Relaxed crystal structures

BaYb2CoO5 (Pnma), relaxed in r2SCAN+U:
{"group": "Pnma", "cell": {"a": 12.169, "b": 5.638, "c": 7.015}, "sites": [["Ba", "4c", 0.0996, 0.25, 0.0711], ["Yb", "4c", 0.2104, 0.25, 0.6186], ["Yb", "4c", 0.4266, 0.25, 0.8963], ["Co", "4c", 0.3456, 0.25, 0.2982], ["O", "4c", 0.3971, 0.25, 0.5758], ["O", "8d", 0.0662, 0.5015, 0.666], ["O", "8d", 0.2257, 0.5009, 0.3627]]}

Cs2CoSiO4 (I-4), relaxed in r2SCAN+U:
{"group": "I-4", "cell": {"a": 5.849, "c": 8.058}, "sites": [["Cs", "2b", 0, 0, 0.5], ["Cs", "2d", 0, 0.5, 0.75], ["Co", "2a", 0, 0, 0], ["Si", "2c", 0, 0.5, 0.25], ["O", "8g", 0.0543, 0.2766, 0.134]]}

CoTi2O5 (Cmc21), relaxed in r2SCAN+U:
{"group": "Cmc2_1", "cell": {"a": 3.723, "b": 9.979, "c": 9.933}, "sites": [["Ti", "4a", 0, 0.1821, 0.25], ["Ti", "4a", 0, 0.1366, 0.5567], ["Co", "4a", 0, 0.1397, 0.9387], ["O", "4a", 0, 0.7421, 0.2314], ["O", "4a", 0, 0.0411, 0.1214], ["O", "4a", 0, 0.0496, 0.3823], ["O", "4a", 0, 0.3203, 0.0822], ["O", "4a", 0, 0.2904, 0.4207]]}

CoZr2O5 (Cmcm), relaxed in r2SCAN+U:
{"group": "Cmcm", "cell": {"a": 3.976, "b": 10.386, "c": 10.524}, "sites": [["Co", "4c", 0, 0.1822, 0.25], ["Zr", "8f", 0, 0.1376, 0.5692], ["O", "4c", 0, 0.7725, 0.25], ["O", "8f", 0, 0.0484, 0.1131], ["O", "8f", 0, 0.306, 0.0654]]}

CoSn(BO3)2 (R-3), relaxed in r2SCAN+U:
{"group": "R-3", "cell": {"a": 4.735, "c": 14.918}, "sites": [["Co", "3a", 0, 0, 0], ["Sn", "3b", 0, 0, 0.5], ["B", "6c", 0, 0, 0.2482], ["O", "18f", 0.0053, 0.2933, 0.2483]]}
